Relaxed structures from a DFT study of these cases:
- N on Si's site near the interface of pseudomorphic Si0.75Ge0.25 on Si(001)
- N on Si's site with added H near the interface of pseudomorphic Si0.75Ge0.25 on Si(001)

They can include metastable forms and reference structures, such as a clean host or a free molecule. Learned potentials proposed many of the starting structures, and made any amorphous part.

A periodic cell (Ge30NSi209, charge +1), relaxed in HSE06:
240
Lattice="12.174 0 0 0 12.174 0 0 0 32.9198" pbc="T T T"
Si 7.904 0.597 0.679
Si 11.554 1.853 0.683
Si 3.029 3.028 0.704
Si 6.67 4.285 0.681
Ge 10.334 5.471 0.708
Si 1.821 6.68 0.703
Si 5.459 7.923 0.696
Ge 9.11 9.133 0.707
Ge 0.62 10.306 0.685
Si 4.26 11.562 0.708
Si 6.102 6.109 2.048
Ge 0.007 0.026 2.084
Si 3.655 1.214 2.076
Ge 7.306 2.442 2.078
Si 10.966 3.631 2.103
Si 2.402 4.848 2.057
Si 9.747 7.308 2.116
Si 1.227 8.476 2.105
Si 4.85 9.736 2.082
Si 8.464 10.979 2.084
Ge 4.247 5.497 3.437
Si 7.908 6.71 3.434
Si 1.862 0.61 3.467
Si 5.466 1.795 3.46
Si 9.162 3.027 3.477
Si 0.601 4.274 3.459
Si 11.579 7.892 3.476
Si 3.036 9.135 3.466
Si 6.664 10.352 3.459
Ge 10.301 11.568 3.497
Si 6.089 0.004 4.841
Si 3.612 7.321 4.844
Si 7.295 8.517 4.789
Si 10.976 9.709 4.83
Si 2.469 10.976 4.826
Si 9.721 1.245 4.9
Ge 1.211 2.435 4.874
Ge 4.87 3.626 4.88
Ge 8.534 4.879 4.855
Si 0.007 6.077 4.859
Si 7.888 0.644 6.229
Si 1.826 6.682 6.231
Ge 5.483 7.886 6.212
Ge 9.137 9.079 6.206
Ge 0.623 10.37 6.229
Si 4.264 11.62 6.207
Si 11.537 1.825 6.28
Si 3.033 3.05 6.293
Si 6.711 4.253 6.269
Si 10.387 5.463 6.256
Si 3.664 1.228 7.632
Si 7.309 2.442 7.631
Si 10.963 3.651 7.649
Si 2.436 4.879 7.634
Si 6.086 6.052 7.633
Si 9.729 7.247 7.623
Si 1.217 8.5 7.59
Ge 4.892 9.794 7.61
Ge 8.549 10.979 7.62
Si 0.009 0.03 7.657
Si 1.846 0.631 9.007
Si 5.485 1.861 8.995
Si 9.132 3.031 9.009
Si 0.621 4.266 9.011
Si 4.27 5.445 9.002
Si 7.912 6.649 8.981
Ge 11.562 7.917 9.01
Ge 3.016 9.146 9.012
Si 6.724 10.366 9.018
Si 10.384 11.579 9.037
Ge 6.14 0.043 10.4
Si 9.741 1.216 10.386
Si 1.263 2.456 10.374
Si 4.878 3.65 10.402
Si 8.495 4.848 10.366
Si 0.038 6.078 10.393
Ge 3.675 7.271 10.424
Ge 7.332 8.506 10.386
Si 10.965 9.765 10.422
Si 2.397 10.988 10.394
Ge 10.331 5.514 11.745
Si 7.97 0.65 11.826
Ge 11.6 1.799 11.764
Si 3.053 3.057 11.777
Si 6.702 4.264 11.773
Si 1.822 6.671 11.803
Si 5.522 7.871 11.812
Si 9.15 9.168 11.794
Si 0.621 10.345 11.78
Ge 4.25 11.577 11.788
Si 1.256 8.526 13.13
Si 3.63 1.242 13.165
Si 7.351 2.487 13.171
Ge 10.965 3.667 13.194
Si 2.457 4.867 13.169
Si 6.122 6.07 13.185
Si 9.71 7.343 13.154
Ge 4.934 9.71 13.213
Si 8.544 10.975 13.175
Si 0.02 12.131 13.18
Si 1.836 0.579 14.53
Ge 5.492 1.841 14.544
Si 0.657 4.256 14.543
Si 4.281 5.472 14.538
Ge 11.572 7.952 14.52
Si 3.044 9.107 14.548
Si 10.361 11.563 14.539
Si 9.121 3.123 14.601
Si 7.934 6.709 14.562
Si 6.786 10.343 14.614
Ge 9.723 1.231 15.927
Ge 1.241 2.416 15.94
Si 4.893 3.691 15.946
Ge 0.017 6.079 15.944
Si 3.713 7.318 15.899
Si 10.946 9.766 15.938
Si 2.48 10.94 15.898
Si 6.105 12.16 15.936
Si 8.565 4.956 15.999
Si 7.404 8.504 15.985
Si 7.887 0.602 17.32
Si 11.559 1.828 17.328
Si 3.086 3.066 17.316
Si 6.722 4.284 17.302
Si 1.896 6.667 17.285
Si 5.524 7.915 17.282
Si 0.598 10.41 17.258
Si 4.266 11.576 17.282
Si 10.389 5.552 17.434
Si 9.235 9.095 17.415
Si 1.479 8.625 18.466
Si 4.888 9.745 18.614
Si 12.165 0.004 18.679
Si 3.659 1.226 18.656
Si 7.304 2.44 18.661
Si 10.953 3.647 18.675
Si 2.461 4.88 18.689
Si 6.132 6.105 18.66
Si 8.508 10.946 18.657
Si 9.964 7.378 18.967
Si 1.807 0.677 20.011
Si 5.478 1.827 20.02
Si 9.14 2.984 20.029
Si 0.552 4.414 20.005
Si 4.294 5.501 20.025
Si 7.958 6.688 20.049
Si 6.69 10.325 20.03
Si 10.373 11.403 20.006
Si 3.076 9.177 20.054
N 11.255 7.809 20.238
Si 11.961 6.376 21.206
Si 10.957 9.379 21.204
Si 9.752 1.112 21.363
Si 1.168 2.532 21.361
Si 4.852 3.652 21.377
Si 8.498 4.821 21.386
Si 3.625 7.309 21.377
Si 7.268 8.49 21.394
Si 2.4 11.006 21.372
Si 6.072 12.163 21.371
Si 1.703 6.764 22.628
Si 0.55 10.24 22.623
Si 7.905 0.582 22.724
Si 11.546 1.815 22.708
Si 3.009 3.062 22.718
Si 6.669 4.243 22.742
Si 10.321 5.504 22.694
Si 5.44 7.909 22.749
Si 9.13 9.078 22.7
Si 4.24 11.571 22.732
Si 10.942 3.659 24.049
Si 2.348 4.91 24.012
Si 12.133 12.111 24.006
Si 3.62 1.226 24.075
Si 7.288 2.413 24.082
Si 6.054 6.076 24.092
Si 9.696 7.281 24.101
Si 1.199 8.526 24.088
Si 4.845 9.743 24.093
Si 8.529 10.927 24.061
Si 1.785 0.569 25.396
Si 5.453 1.817 25.435
Si 9.114 3.05 25.423
Si 0.579 4.26 25.423
Si 4.192 5.488 25.403
Si 11.537 7.905 25.437
Si 3.023 9.131 25.449
Si 6.692 10.333 25.429
Si 10.336 11.555 25.427
Si 7.876 6.683 25.459
Si 9.729 1.219 26.782
Si 1.188 2.413 26.763
Si 4.825 3.655 26.769
Si 8.494 4.856 26.805
Si 12.148 6.08 26.798
Si 3.626 7.299 26.797
Si 7.283 8.516 26.808
Si 10.94 9.734 26.798
Si 2.413 10.956 26.798
Si 6.073 12.164 26.788
Si 7.897 0.608 28.145
Si 3.015 3.026 28.136
Si 6.653 4.254 28.147
Si 11.55 1.825 28.151
Si 10.323 5.469 28.16
Si 1.803 6.69 28.157
Si 5.455 7.903 28.156
Si 9.113 9.13 28.162
Si 0.592 10.343 28.159
Si 4.245 11.559 28.154
Si 12.164 0 29.514
Si 3.638 1.215 29.514
Si 7.275 2.429 29.511
Si 10.941 3.647 29.524
Si 2.416 4.857 29.506
Si 6.06 6.077 29.516
Si 9.718 7.298 29.516
Si 1.204 8.519 29.52
Si 4.853 9.73 29.512
Si 8.507 10.962 29.517
Si 1.816 0.605 30.88
Si 5.459 1.822 30.888
Si 9.105 3.036 30.874
Si 0.601 4.258 30.88
Si 4.236 5.469 30.882
Si 7.886 6.692 30.872
Si 11.549 7.904 30.87
Si 3.038 9.12 30.881
Si 6.677 10.348 30.874
Si 10.338 11.573 30.874
Si 9.729 1.218 32.248
Si 1.211 2.433 32.245
Si 8.484 4.863 32.227
Si 0.01 6.093 32.236
Si 7.263 8.513 32.23
Si 10.942 9.734 32.211
Si 2.463 10.958 32.231
Si 6.074 12.168 32.248
Si 4.846 3.649 32.253
Si 3.637 7.297 32.255

A periodic cell (Ge30NSi209, net moment 1 μB), relaxed in HSE06:
240
Lattice="12.174 0 0 0 12.174 0 0 0 32.9198" pbc="T T T"
Si 7.904 0.597 0.677
Si 11.553 1.853 0.682
Si 3.028 3.028 0.703
Si 6.67 4.285 0.68
Ge 10.334 5.471 0.706
Si 1.82 6.68 0.702
Si 5.457 7.922 0.696
Ge 9.11 9.133 0.705
Ge 0.619 10.306 0.684
Si 4.259 11.562 0.708
Si 6.103 6.109 2.048
Ge 0.008 0.027 2.083
Si 3.656 1.214 2.076
Ge 7.307 2.443 2.078
Si 10.967 3.631 2.102
Si 2.403 4.848 2.056
Si 9.749 7.309 2.115
Si 1.228 8.477 2.104
Si 4.852 9.736 2.082
Si 8.466 10.98 2.083
Ge 4.248 5.497 3.437
Si 7.91 6.711 3.434
Si 1.864 0.611 3.467
Si 5.468 1.796 3.46
Si 9.164 3.028 3.477
Si 0.603 4.275 3.459
Si 11.581 7.893 3.476
Si 3.038 9.136 3.466
Si 6.666 10.354 3.458
Ge 10.303 11.569 3.497
Si 6.093 0.005 4.842
Si 3.616 7.323 4.845
Si 7.3 8.519 4.789
Si 10.98 9.71 4.83
Si 2.473 10.977 4.827
Si 9.726 1.247 4.9
Ge 1.216 2.437 4.875
Ge 4.874 3.627 4.881
Ge 8.539 4.881 4.855
Si 0.011 6.079 4.859
Si 7.893 0.645 6.229
Si 1.83 6.684 6.232
Ge 5.488 7.89 6.212
Ge 9.142 9.081 6.206
Ge 0.628 10.371 6.23
Si 4.268 11.622 6.208
Si 11.543 1.826 6.281
Si 3.038 3.052 6.295
Si 6.716 4.255 6.27
Si 10.392 5.465 6.257
Si 3.67 1.23 7.634
Si 7.316 2.445 7.631
Si 10.972 3.653 7.648
Si 2.443 4.883 7.636
Si 6.094 6.058 7.632
Si 9.736 7.25 7.625
Si 1.224 8.502 7.593
Ge 4.899 9.796 7.613
Ge 8.555 10.982 7.622
Si 0.016 0.032 7.659
Si 1.853 0.633 9.01
Si 5.493 1.864 8.996
Si 9.142 3.033 9.008
Si 0.628 4.269 9.013
Si 4.279 5.452 9
Si 7.921 6.652 8.982
Ge 11.57 7.92 9.014
Ge 3.023 9.148 9.016
Si 6.732 10.369 9.02
Si 10.391 11.582 9.04
Ge 6.149 0.046 10.403
Si 9.75 1.22 10.388
Si 1.272 2.46 10.376
Si 4.89 3.658 10.398
Si 8.509 4.85 10.364
Si 0.047 6.081 10.398
Ge 3.684 7.274 10.429
Ge 7.341 8.51 10.389
Si 10.974 9.769 10.427
Si 2.406 10.991 10.399
Si 7.981 0.652 11.829
Ge 11.608 1.803 11.769
Si 3.066 3.069 11.77
Si 6.719 4.266 11.768
Ge 10.34 5.518 11.751
Si 1.829 6.676 11.809
Si 5.533 7.876 11.815
Si 9.161 9.17 11.799
Si 0.63 10.348 11.786
Ge 4.261 11.579 11.792
Si 1.266 8.53 13.14
Si 3.643 1.259 13.154
Si 7.362 2.491 13.174
Ge 10.978 3.673 13.2
Si 2.469 4.872 13.172
Si 6.14 6.068 13.178
Si 9.725 7.349 13.163
Ge 4.94 9.711 13.221
Si 8.557 10.979 13.18
Si 0.033 12.136 13.184
Si 1.86 0.592 14.517
Ge 5.502 1.843 14.544
Si 4.304 5.479 14.527
Ge 11.582 7.956 14.536
Si 10.375 11.559 14.546
Si 9.131 3.128 14.605
Si 0.666 4.269 14.552
Si 7.945 6.713 14.564
Si 3.056 9.112 14.557
Si 6.798 10.344 14.617
Ge 9.735 1.233 15.927
Ge 1.249 2.418 15.936
Si 4.896 3.695 15.942
Si 3.718 7.302 15.894
Si 2.477 10.962 15.886
Si 6.111 12.16 15.938
Si 8.573 4.961 16.006
Ge 0.043 6.087 15.966
Si 7.414 8.505 15.995
Si 10.973 9.776 15.959
Si 7.897 0.601 17.319
Si 11.571 1.823 17.332
Si 3.087 3.073 17.319
Si 6.723 4.287 17.303
Si 1.924 6.712 17.285
Si 5.524 7.923 17.279
Si 0.653 10.392 17.251
Si 4.272 11.57 17.278
Si 10.396 5.561 17.443
Si 9.251 9.09 17.422
Si 1.374 8.59 18.534
Si 3.661 1.223 18.649
Si 4.902 9.75 18.631
Si 7.304 2.439 18.658
Si 10.952 3.645 18.673
Si 2.442 4.897 18.67
Si 6.107 6.104 18.657
Si 8.529 10.948 18.659
Si 0.007 12.157 18.661
Si 9.932 7.366 18.995
Si 1.807 0.67 20.006
Si 5.476 1.827 20.016
Si 9.139 2.98 20.027
Si 0.543 4.424 20.005
Si 4.268 5.503 20.021
Si 7.926 6.678 20.047
Si 3.077 9.177 19.994
Si 6.709 10.332 20.017
Si 10.392 11.393 20.004
N 11.112 7.76 20.346
Si 11.919 6.364 21.227
Si 10.921 9.362 21.226
Si 1.163 2.531 21.349
Si 2.402 10.982 21.35
Si 9.753 1.102 21.356
Si 4.842 3.655 21.368
Si 8.486 4.815 21.386
Si 3.606 7.33 21.357
Si 7.257 8.492 21.392
Si 6.072 12.159 21.364
Si 1.689 6.764 22.614
Si 0.543 10.23 22.607
Si 7.901 0.58 22.721
Si 11.544 1.81 22.703
Si 3.001 3.06 22.711
Si 6.657 4.239 22.739
Si 10.303 5.482 22.714
Si 5.422 7.908 22.737
Si 9.103 9.082 22.718
Si 4.23 11.566 22.718
Si 2.339 4.912 24.001
Si 12.129 12.101 23.994
Si 3.614 1.221 24.065
Si 7.28 2.41 24.079
Si 10.93 3.642 24.058
Si 6.045 6.078 24.084
Si 9.684 7.276 24.103
Si 1.191 8.523 24.081
Si 4.836 9.742 24.086
Si 8.511 10.93 24.071
Si 1.778 0.565 25.387
Si 5.443 1.814 25.43
Si 9.103 3.04 25.428
Si 0.573 4.256 25.418
Si 4.183 5.487 25.395
Si 11.53 7.902 25.433
Si 3.014 9.129 25.442
Si 6.675 10.333 25.433
Si 10.331 11.552 25.422
Si 7.864 6.679 25.459
Si 9.722 1.211 26.784
Si 1.184 2.409 26.757
Si 4.818 3.655 26.763
Si 8.486 4.852 26.804
Si 12.143 6.077 26.794
Si 3.619 7.298 26.791
Si 7.274 8.515 26.807
Si 10.934 9.731 26.795
Si 2.406 10.954 26.792
Si 6.061 12.164 26.79
Si 7.89 0.603 28.146
Si 11.546 1.824 28.147
Si 3.01 3.024 28.132
Si 6.646 4.25 28.144
Si 10.317 5.467 28.156
Si 1.798 6.688 28.153
Si 5.447 7.901 28.154
Si 9.107 9.128 28.159
Si 0.586 10.342 28.155
Si 4.236 11.558 28.154
Si 12.16 -0.001 29.512
Si 3.633 1.215 29.513
Si 7.271 2.426 29.509
Si 10.938 3.646 29.521
Si 2.413 4.856 29.502
Si 6.055 6.075 29.514
Si 9.714 7.296 29.514
Si 1.201 8.517 29.517
Si 4.848 9.729 29.511
Si 8.502 10.958 29.517
Si 1.812 0.605 30.879
Si 5.455 1.82 30.887
Si 9.102 3.035 30.872
Si 0.598 4.257 30.877
Si 4.233 5.468 30.881
Si 7.883 6.69 30.87
Si 11.546 7.903 30.867
Si 3.034 9.119 30.879
Si 6.672 10.345 30.873
Si 10.334 11.572 30.872
Si 9.728 1.218 32.246
Si 1.209 2.434 32.244
Si 8.482 4.862 32.225
Si 0.009 6.093 32.234
Si 7.261 8.512 32.23
Si 10.941 9.734 32.209
Si 2.462 10.958 32.23
Si 6.073 12.167 32.247
Si 4.844 3.648 32.252
Si 3.635 7.296 32.254

A periodic cell (Ge30NSi209, charge -1), relaxed in HSE06:
240
Lattice="12.174 0 0 0 12.174 0 0 0 32.9198" pbc="T T T"
Si 7.904 0.597 0.675
Si 11.553 1.854 0.68
Si 3.028 3.028 0.701
Si 6.67 4.285 0.677
Ge 10.334 5.471 0.704
Si 1.82 6.68 0.7
Si 5.457 7.921 0.694
Ge 9.11 9.133 0.703
Ge 0.619 10.306 0.682
Si 4.259 11.562 0.706
Si 6.105 6.109 2.047
Ge 0.01 0.027 2.082
Si 3.658 1.214 2.075
Ge 7.309 2.444 2.077
Si 10.969 3.632 2.101
Si 2.405 4.849 2.055
Si 9.751 7.31 2.114
Si 1.23 8.478 2.103
Si 4.853 9.737 2.08
Si 8.467 10.98 2.081
Ge 4.25 5.498 3.438
Si 7.912 6.712 3.433
Si 1.867 0.611 3.466
Si 5.47 1.797 3.46
Si 9.166 3.029 3.476
Si 0.605 4.275 3.459
Si 11.583 7.894 3.475
Si 3.04 9.137 3.466
Si 6.669 10.355 3.458
Ge 10.305 11.57 3.497
Si 6.096 0.006 4.842
Si 3.62 7.324 4.845
Si 7.304 8.521 4.789
Si 10.984 9.712 4.831
Si 2.477 10.979 4.828
Si 9.729 1.248 4.9
Ge 1.22 2.438 4.875
Ge 4.878 3.628 4.882
Ge 8.543 4.883 4.855
Si 0.015 6.08 4.859
Si 7.897 0.647 6.23
Si 1.835 6.686 6.233
Ge 5.493 7.893 6.213
Ge 9.146 9.084 6.208
Ge 0.632 10.372 6.232
Si 4.273 11.623 6.21
Si 11.547 1.827 6.282
Si 3.043 3.053 6.297
Si 6.72 4.257 6.271
Si 10.397 5.467 6.258
Si 3.676 1.232 7.637
Si 7.323 2.447 7.633
Si 10.978 3.655 7.649
Si 2.449 4.885 7.638
Si 6.1 6.061 7.634
Si 9.743 7.253 7.627
Si 1.229 8.504 7.596
Ge 4.904 9.799 7.617
Ge 8.561 10.985 7.625
Si 0.022 0.034 7.662
Si 1.859 0.635 9.014
Si 5.5 1.866 8.999
Si 9.149 3.035 9.01
Si 0.634 4.272 9.016
Si 4.286 5.456 9.002
Si 7.927 6.655 8.985
Ge 11.576 7.922 9.018
Ge 3.029 9.15 9.021
Si 6.739 10.371 9.024
Si 10.398 11.584 9.045
Ge 6.156 0.049 10.409
Si 9.758 1.224 10.393
Si 1.279 2.463 10.38
Si 4.899 3.663 10.399
Si 8.519 4.853 10.366
Si 0.054 6.083 10.403
Ge 3.691 7.276 10.435
Ge 7.35 8.512 10.393
Si 10.982 9.771 10.432
Si 2.413 10.993 10.405
Si 7.99 0.653 11.836
Ge 11.616 1.808 11.777
Si 3.075 3.076 11.771
Si 6.729 4.268 11.77
Ge 10.348 5.522 11.758
Si 1.836 6.681 11.817
Si 5.542 7.879 11.819
Si 9.169 9.171 11.805
Si 0.638 10.349 11.793
Ge 4.269 11.582 11.798
Si 3.65 1.266 13.153
Si 7.371 2.495 13.177
Ge 10.99 3.68 13.211
Si 2.478 4.876 13.177
Si 6.149 6.068 13.181
Si 9.738 7.353 13.173
Si 1.273 8.533 13.151
Ge 4.948 9.712 13.227
Si 8.57 10.981 13.188
Si 0.043 12.14 13.191
Si 1.873 0.595 14.519
Ge 5.51 1.847 14.547
Si 4.312 5.487 14.53
Si 9.139 3.132 14.611
Si 0.676 4.283 14.565
Si 7.954 6.716 14.568
Ge 11.59 7.958 14.554
Si 3.067 9.116 14.565
Si 6.809 10.344 14.622
Si 10.391 11.554 14.558
Ge 9.746 1.234 15.93
Ge 1.256 2.422 15.936
Si 4.9 3.699 15.943
Si 3.715 7.301 15.903
Si 2.475 10.966 15.89
Si 6.118 12.162 15.94
Si 8.585 4.966 16.013
Ge 0.079 6.1 15.993
Si 7.428 8.507 16.003
Si 11.009 9.786 15.984
Si 7.907 0.6 17.319
Si 11.583 1.816 17.338
Si 3.088 3.087 17.323
Si 6.726 4.292 17.304
Si 1.93 6.799 17.325
Si 5.528 7.93 17.275
Si 0.711 10.332 17.284
Si 4.279 11.569 17.275
Si 10.41 5.571 17.449
Si 9.271 9.086 17.428
Si 3.659 1.225 18.644
Si 2.428 4.926 18.65
Si 4.897 9.75 18.636
Si 0.024 12.13 18.64
Si 7.305 2.439 18.655
Si 10.955 3.644 18.67
Si 6.09 6.104 18.658
Si 1.156 8.521 18.684
Si 8.539 10.945 18.66
Si 9.916 7.359 19.011
Si 3.026 9.161 19.911
Si 1.805 0.662 20.001
Si 5.474 1.827 20.012
Si 9.14 2.979 20.025
Si 0.54 4.436 20
Si 4.249 5.506 20.017
Si 7.908 6.673 20.041
Si 6.711 10.33 20.008
Si 10.408 11.382 19.998
N 10.952 7.704 20.466
Si 11.892 6.356 21.24
Si 10.9 9.351 21.237
Si 9.757 1.094 21.346
Si 1.161 2.532 21.334
Si 3.589 7.356 21.328
Si 2.408 10.954 21.319
Si 4.836 3.657 21.36
Si 8.481 4.814 21.384
Si 7.252 8.491 21.387
Si 6.072 12.156 21.357
Si 1.681 6.767 22.594
Si 0.542 10.223 22.587
Si 7.901 0.578 22.713
Si 11.543 1.808 22.695
Si 2.995 3.059 22.702
Si 6.651 4.237 22.732
Si 10.294 5.466 22.724
Si 5.407 7.909 22.719
Si 9.089 9.088 22.725
Si 4.221 11.559 22.7
Si 2.333 4.916 23.986
Si 12.128 12.093 23.979
Si 3.609 1.216 24.052
Si 7.275 2.407 24.072
Si 10.921 3.63 24.061
Si 6.037 6.082 24.071
Si 9.676 7.274 24.098
Si 1.186 8.52 24.069
Si 4.831 9.741 24.075
Si 8.497 10.93 24.074
Si 1.773 0.562 25.377
Si 5.437 1.809 25.42
Si 9.096 3.031 25.429
Si 0.571 4.255 25.409
Si 4.177 5.486 25.384
Si 11.525 7.9 25.424
Si 3.009 9.127 25.431
Si 6.663 10.334 25.431
Si 10.328 11.55 25.413
Si 7.856 6.678 25.453
Si 1.182 2.408 26.748
Si 9.718 1.204 26.782
Si 4.814 3.653 26.753
Si 8.48 4.85 26.798
Si 12.139 6.075 26.785
Si 3.616 7.297 26.782
Si 7.268 8.514 26.802
Si 10.93 9.729 26.787
Si 2.402 10.952 26.784
Si 6.053 12.163 26.788
Si 7.885 0.599 28.142
Si 11.544 1.823 28.141
Si 3.008 3.022 28.125
Si 6.642 4.248 28.138
Si 10.314 5.466 28.149
Si 1.795 6.687 28.146
Si 5.442 7.9 28.149
Si 0.583 10.341 28.148
Si 9.104 9.127 28.152
Si 4.229 11.557 28.151
Si 3.63 1.215 29.51
Si 7.269 2.425 29.505
Si 10.936 3.646 29.515
Si 2.411 4.855 29.496
Si 6.053 6.074 29.509
Si 9.712 7.295 29.508
Si 1.199 8.517 29.511
Si 4.844 9.728 29.507
Si 8.499 10.955 29.514
Si 12.158 12.172 29.506
Si 1.809 0.605 30.876
Si 5.453 1.819 30.883
Si 9.1 3.034 30.867
Si 0.597 4.257 30.872
Si 4.231 5.467 30.877
Si 7.881 6.689 30.865
Si 11.544 7.902 30.862
Si 3.031 9.118 30.876
Si 6.669 10.343 30.871
Si 10.333 11.572 30.868
Si 9.728 1.218 32.243
Si 1.208 2.434 32.241
Si 4.844 3.648 32.249
Si 8.482 4.862 32.221
Si 0.009 6.093 32.231
Si 7.26 8.51 32.227
Si 10.941 9.734 32.205
Si 2.461 10.958 32.227
Si 6.072 12.166 32.245
Si 3.635 7.295 32.251
